Relaxed surfaces of BaSr2Al2N4 (Pnna)

Miller indices refer to the conventional cell with roughly a = 6.0 Å, b = 10.0 Å, c = 9.8 Å. A slab's termination, or an adsorbate's site, needn't be the most stable one. Unless it was free, the lattice is the bulk crystal's, which may come from another functional.

A (001) slab (16 Al, 8 Ba, 32 N and 16 Sr atoms), relaxed in r2SCAN:
72
Lattice="5.9884 0 0 0 10.0356 0 0 0 33.7993" pbc="T T F"
Ba 1.497 0 7.983
Sr 2.466 3.615 8.04
Sr 0.529 6.421 8.04
N 3.645 1.5 8.525
N 5.338 8.536 8.525
N 5.902 4.054 8.769
N 3.08 5.981 8.769
Al 4.491 0 9.282
Al 4.995 2.517 9.488
Al 3.987 7.519 9.488
Al 4.491 5.018 9.725
N 5.892 0.992 10.244
N 3.09 9.044 10.244
N 3.832 3.54 10.668
N 5.151 6.496 10.668
Sr 2.357 1.528 11.074
Ba 1.497 5.018 11.131
Sr 0.637 8.508 11.074
Sr 5.347 1.54 12.774
Sr 3.635 8.496 12.774
Ba 4.491 5.018 12.964
N 0.816 3.552 13.353
N 2.178 6.484 13.353
N 2.856 0.982 13.578
N 0.138 9.054 13.578
Al 1.497 5.018 14.345
Al 2 2.503 14.438
Al 0.994 7.532 14.438
Al 1.497 0 14.561
N 2.86 4.025 15.288
N 0.134 6.01 15.288
N 0.853 1.465 15.569
N 2.141 8.571 15.569
Ba 4.491 0 15.959
Sr 5.337 3.462 16.061
Sr 3.646 6.574 16.061
Sr 2.343 3.462 17.738
Sr 0.652 6.574 17.738
Ba 1.497 0 17.84
N 3.847 1.465 18.23
N 5.135 8.571 18.23
N 5.854 4.025 18.511
N 3.128 6.01 18.511
Al 4.491 0 19.238
Al 4.995 2.503 19.362
Al 3.988 7.532 19.362
Al 4.491 5.018 19.454
N 5.85 0.982 20.221
N 3.133 9.054 20.221
N 3.81 3.552 20.446
N 5.172 6.484 20.446
Ba 1.497 5.018 20.835
Sr 2.353 1.54 21.025
Sr 0.641 8.496 21.025
Sr 5.351 1.528 22.726
Ba 4.491 5.018 22.669
Sr 3.631 8.508 22.726
N 0.838 3.54 23.131
N 2.157 6.496 23.131
N 2.898 0.992 23.555
N 0.096 9.044 23.555
Al 1.497 5.018 24.074
Al 2.001 2.517 24.311
Al 0.993 7.519 24.311
Al 1.497 0 24.517
N 2.908 4.054 25.031
N 0.086 5.981 25.031
N 0.65 1.5 25.275
N 2.344 8.536 25.275
Ba 4.491 0 25.816
Sr 5.46 3.615 25.759
Sr 3.523 6.421 25.759

A (010) slab (16 Al, 8 Ba, 32 N and 16 Sr atoms), relaxed in r2SCAN with the first 40 atoms held:
72
Lattice="5.9884 0 0 0 9.8421 0 0 0 35.8712" pbc="T T F"
Al 1.497 2.591 12.918
Ba 4.491 3.989 12.918
Ba 1.497 5.853 12.918
Al 4.491 7.251 12.918
N 0.14 1.618 13.902
N 3.134 8.224 13.902
N 2.154 3.586 14.388
N 5.148 6.256 14.388
Sr 3.647 0.842 14.458
Sr 0.653 9 14.458
Al 0.995 2.461 15.427
Al 3.989 7.382 15.427
Sr 3.647 4.079 16.396
Sr 0.653 5.764 16.396
N 2.154 1.335 16.465
N 5.148 8.507 16.465
N 0.14 3.303 16.951
N 3.134 6.539 16.951
Ba 4.491 0.932 17.936
Al 1.497 2.33 17.936
Al 4.491 7.512 17.936
Ba 1.497 8.91 17.936
N 2.854 3.303 18.92
N 5.849 6.539 18.92
N 0.84 1.335 19.406
N 3.835 8.507 19.406
Sr 5.336 4.079 19.475
Sr 2.342 5.764 19.475
Al 1.999 2.461 20.444
Al 4.994 7.382 20.444
Sr 5.336 0.842 21.414
Sr 2.342 9 21.414
N 0.84 3.586 21.483
N 3.835 6.256 21.483
N 2.854 1.618 21.969
N 5.849 8.224 21.969
Al 1.497 2.591 22.953
Ba 4.491 3.989 22.953
Ba 1.497 5.853 22.953
Al 4.491 7.251 22.953
Ba 0.259 9.078 7.895
Al 3.275 0.679 9.019
Sr 2.804 6.434 9.142
N 0.439 6.814 9.24
N 3.868 2.394 9.447
N 4.141 8.937 9.401
N 1.504 0.781 9.502
Sr 5.662 4.22 9.458
Al 2.281 2.274 10.535
Al 5.24 7.573 10.469
Sr 5.381 0.98 11.268
N 0.973 3.437 11.314
N 3.919 6.398 11.297
Sr 2.3 8.964 11.472
N 5.848 8.32 12.082
N 2.887 1.539 12.174
N 3.101 8.304 23.697
N 0.14 1.522 23.789
Sr 3.688 0.878 24.399
N 2.07 3.444 24.575
N 5.015 6.405 24.557
Sr 0.608 8.862 24.603
Al 3.707 7.568 25.336
Al 0.749 2.269 25.402
Sr 0.327 5.623 26.413
N 2.12 7.448 26.424
N 4.485 9.062 26.369
N 1.847 0.905 26.47
N 5.549 3.028 26.631
Sr 3.185 3.408 26.729
Al 2.714 9.163 26.852
Ba 5.729 0.764 27.976

A (111) slab (24 Al, 12 Ba, 48 N and 24 Sr atoms), relaxed in r2SCAN:
108
Lattice="11.5208 0 0 3.1127 11.2643 0 0 0 29.8483" pbc="T T F"
Sr 10.637 10.085 8.096
N 2.463 6.33 8.68
Al 13.499 8.038 8.74
Sr 1.018 0.321 8.763
N 9.232 0.414 8.822
Ba 7.168 2.191 8.766
Sr 2.387 3.942 8.891
N 3.163 9.402 9.172
N 4.521 2.788 9.367
Ba 4.802 7.16 9.541
N 11.957 8.703 9.545
N 8.888 11.024 9.612
Al 13.066 10.226 9.818
Sr 7.968 5.517 9.9
Al 7.415 9.901 9.885
N 11.616 2.534 10.127
N 7.487 8.108 10.113
Al 4.546 1.127 10.237
Al 9.998 1.467 10.194
N 6.128 11.191 10.378
N 8.773 2.81 10.735
N 10.054 5.618 10.99
Sr 9.949 8.167 10.988
Al 4.77 3.553 11.09
Al 10.42 3.747 11.108
Ba 12.852 6.206 11.103
N 13.367 11.163 11.42
N 5.914 5.068 11.538
Sr 4.158 9.907 11.736
Sr 1.944 2.054 11.845
Ba 7.38 0.349 11.883
N 3.17 4.29 11.864
N 5.08 1.867 11.959
N 3.838 7.444 12.217
Al 4.323 5.652 12.5
Sr 6.91 7.419 12.549
Sr 7.728 3.822 12.849
Al 10.251 5.644 12.868
N 10.734 3.815 13.014
Sr 12.691 9.194 13.289
N 9.637 9.348 13.25
Ba 7.309 10.925 13.358
N 11.486 6.924 13.526
Sr 10.563 1.329 13.552
N 1.399 0.375 13.882
N 8.74 6.213 13.901
Al 4.155 7.638 14.121
Ba 1.604 4.797 14.188
Sr 4.745 3.035 14.264
Al 9.901 7.725 14.257
N 5.742 8.716 14.327
N 4.432 5.752 14.452
N 8.536 0.068 14.783
Al 10.096 10.185 14.889
Al 4.538 10.02 14.959
N 2.985 8.873 15.066
N 7.088 3.189 15.397
N 5.779 0.225 15.521
Al 1.619 1.216 15.591
Sr 6.776 5.906 15.584
Al 7.366 1.303 15.727
Ba 9.916 4.143 15.66
N 2.781 2.728 15.947
N 10.121 8.566 15.967
N 11.555 2.017 16.322
Sr 12.478 7.612 16.297
Ba 7.324 9.28 16.49
N 4.996 10.857 16.598
Sr 13.464 11.011 16.559
N 12.308 5.126 16.835
Al 1.27 3.297 16.98
Sr 3.792 5.119 17
Sr 4.611 1.522 17.299
Al 7.198 3.289 17.348
N 7.682 1.497 17.632
N 6.441 7.074 17.889
N 8.351 4.651 17.985
Sr 9.577 6.887 18.003
Ba 4.141 8.592 17.966
Sr 10.476 10.298 18.112
N 5.607 3.873 18.311
N 12.787 9.042 18.428
Ba 10.19 2.735 18.745
Al 12.622 5.194 18.741
Al 6.751 5.388 18.759
Sr 1.572 0.773 18.86
N 1.467 3.322 18.858
N 2.748 6.131 19.113
N 8.506 9.014 19.47
Al 6.975 7.814 19.611
N 4.034 0.833 19.735
N 11.425 6.407 19.721
Al 13.043 7.473 19.655
Sr 3.553 3.424 19.948
Al 13.088 9.979 20.03
Al 7.219 10.304 19.963
N 5.745 9.181 20.236
N 11.085 0.238 20.303
Ba 6.719 1.781 20.307
N 7 6.153 20.482
N 11.47 10.803 20.676
Sr 9.134 4.999 20.958
N 13.809 8.527 21.027
Al 9.543 0.903 21.109
Ba 4.353 6.75 21.083
Sr 10.503 8.62 21.085
N 9.058 2.611 21.168
Sr 3.997 10.12 21.752

A (101) slab (24 Al, 12 Ba, 48 N and 24 Sr atoms), relaxed in r2SCAN:
108
Lattice="10.0356 0 0 0 11.5208 0 0 0 30.9085" pbc="T T F"
Sr 3.207 3.522 8.245
Sr 1.811 9.282 8.245
Ba 9.888 4.528 8.483
Ba 5.165 10.289 8.483
N 4.064 1.395 8.828
N 0.954 7.156 8.828
N 8.532 2.511 9.371
N 6.522 8.271 9.371
Sr 6.636 4.382 9.45
Sr 8.418 10.142 9.45
N 4.06 5.652 9.636
N 0.957 11.412 9.636
Al 2.512 1.043 9.886
Al 2.505 6.803 9.886
N 1.533 2.735 9.971
N 3.484 8.495 9.971
Al 10.03 1.563 10.056
Al 5.023 7.323 10.056
N 6.539 0.071 10.413
Al 5.054 1.281 10.432
N 8.515 5.831 10.413
Al 9.999 7.041 10.432
Al 7.561 1.672 10.775
Al 7.493 7.433 10.775
N 5.993 2.775 11.214
N 9.061 8.536 11.214
Sr 3.486 3.841 11.443
Sr 1.532 9.602 11.443
N 3.52 0.769 11.502
N 1.498 6.529 11.502
N 9.138 1.349 11.864
N 5.915 7.109 11.864
Ba 9.95 4.161 12.002
Ba 5.104 9.921 12.002
Sr 6.545 4.752 12.819
Sr 8.509 10.512 12.819
Sr 1.48 1.069 12.992
Sr 3.538 6.829 12.992
Ba 4.978 1.564 13.712
Ba 0.04 7.325 13.712
N 4.041 4.502 13.89
N 0.977 10.263 13.89
N 8.594 5.06 14.29
N 6.459 10.82 14.29
Sr 8.486 1.958 14.452
Sr 6.568 7.719 14.452
N 1.017 3.005 14.716
N 4 8.766 14.716
Al 2.527 4.183 15.041
Al 2.491 9.944 15.041
N 6.496 3.155 15.416
Al 0.02 4.534 15.366
N 8.557 8.915 15.416
Al 4.998 10.295 15.366
Al 5.037 4.339 15.543
N 1.478 5.718 15.493
Al 10.016 10.099 15.543
N 3.539 11.478 15.493
Al 7.544 4.69 15.868
Al 7.509 10.45 15.868
N 9.018 0.107 16.193
N 6.035 5.868 16.193
Sr 1.55 1.155 16.457
Sr 3.468 6.915 16.457
N 3.576 3.813 16.618
N 1.442 9.574 16.618
N 9.059 4.371 17.019
N 5.995 10.131 17.019
Ba 5.058 1.548 17.196
Ba 9.996 7.309 17.196
Sr 8.555 2.044 17.916
Sr 6.498 7.804 17.916
Sr 1.527 4.121 18.09
Sr 3.491 9.882 18.09
Ba 4.932 4.712 18.907
Ba 0.086 10.473 18.907
N 0.898 1.764 19.045
N 4.12 7.524 19.045
N 6.515 2.344 19.406
N 8.538 8.104 19.406
Sr 8.504 5.032 19.466
Sr 6.549 10.792 19.466
N 4.043 0.337 19.695
N 0.975 6.098 19.695
Al 2.475 1.44 20.133
Al 2.543 7.201 20.133
Al 4.981 1.832 20.477
N 3.497 3.042 20.496
Al 0.036 7.592 20.477
N 1.521 8.802 20.496
N 8.502 0.378 20.938
Al 0.006 1.55 20.853
N 6.551 6.138 20.938
Al 5.012 7.31 20.853
Al 7.523 2.07 21.022
Al 7.53 7.831 21.022
N 9.078 3.221 21.273
N 5.975 8.982 21.273
N 1.504 0.602 21.537
Sr 1.618 4.491 21.458
N 3.514 6.362 21.537
Sr 3.4 10.251 21.458
N 5.971 1.717 22.081
N 9.082 7.478 22.081
Ba 4.87 4.345 22.425
Ba 0.147 10.105 22.425
Sr 8.225 5.351 22.663
Sr 6.829 11.112 22.663
